Relaxed structures: Pm-3m YPd3(111) on P63/mmc Zr(0001)

1 cell of YPd3(111) on 3 of Zr(0001), with [1-10] along [1-100]; the film is strained by −2.9% and −2.9% in the plane and +2.4% along its normal. The learned potential PET-MAD placed the film on the substrate, for up to three pairs of terminations. DFT then relaxed up to 6 Å on each side of the interface, with the rest of the substrate held and the rest of the film rigid, and the same atoms of each slab alone.

The interface (15 Pd, 5 Y and 15 Zr atoms), relaxed in r2SCAN+rVV10:
35
Lattice="0 5.6055 0 -4.8545 -2.8027 0 0 0 35.84" pbc="T T F"
Zr -3.248 -1.869 6.678
Zr -1.63 0.934 6.678
Zr -0.012 3.737 6.678
Zr -4.854 -0.936 9.105
Zr -3.236 1.866 9.105
Zr -1.617 4.669 9.105
Zr -3.236 -1.868 11.713
Zr -1.618 0.934 11.713
Zr 0 3.737 11.713
Zr -4.816 -0.91 14.329
Zr -3.266 1.887 14.296
Zr -1.605 4.635 14.307
Zr -1.634 0.932 16.645
Zr -4.807 0.957 16.898
Zr -3.19 3.737 16.857
Pd -3.696 -0.379 19.179
Pd -3.723 2.411 19.203
Pd -1.372 3.824 19.224
Y -1.265 1.031 19.642
Pd -4.471 -1.782 21.789
Pd -2.082 -0.396 21.81
Y -4.505 1.018 21.77
Pd -2.085 2.439 21.813
Pd -2.881 1.025 24.201
Pd -0.454 2.426 24.201
Y -2.881 3.827 24.201
Pd -0.454 5.229 24.201
Pd -3.698 -0.362 26.613
Y -1.263 1.026 26.565
Pd -3.7 2.415 26.614
Pd -1.251 3.83 26.616
Pd -4.504 -1.773 28.917
Pd -2.072 -0.37 28.919
Pd -2.072 2.428 28.916
Y -4.497 1.03 29.15

The strained slab of Pm-3m YPd3(111) alone (15 Pd and 5 Y atoms), relaxed in r2SCAN+rVV10:
20
Lattice="0 5.6055 0 -4.8545 -2.8027 0 0 0 23.04" pbc="T T F"
Y -1.251 1.024 6.622
Pd -3.675 -0.38 6.787
Pd -3.671 2.437 6.787
Pd -1.255 3.829 6.787
Pd -4.499 -1.775 9.114
Pd -2.054 -0.366 9.115
Y -4.485 1.029 9.14
Pd -2.052 2.418 9.114
Pd -2.866 1.029 11.524
Pd -0.439 2.43 11.524
Y -2.866 3.832 11.524
Pd -0.439 5.233 11.524
Pd -3.683 -0.358 13.937
Y -1.248 1.031 13.889
Pd -3.685 2.42 13.938
Pd -1.236 3.835 13.939
Pd -4.489 -1.769 16.241
Pd -2.057 -0.366 16.242
Pd -2.057 2.433 16.24
Y -4.482 1.035 16.474
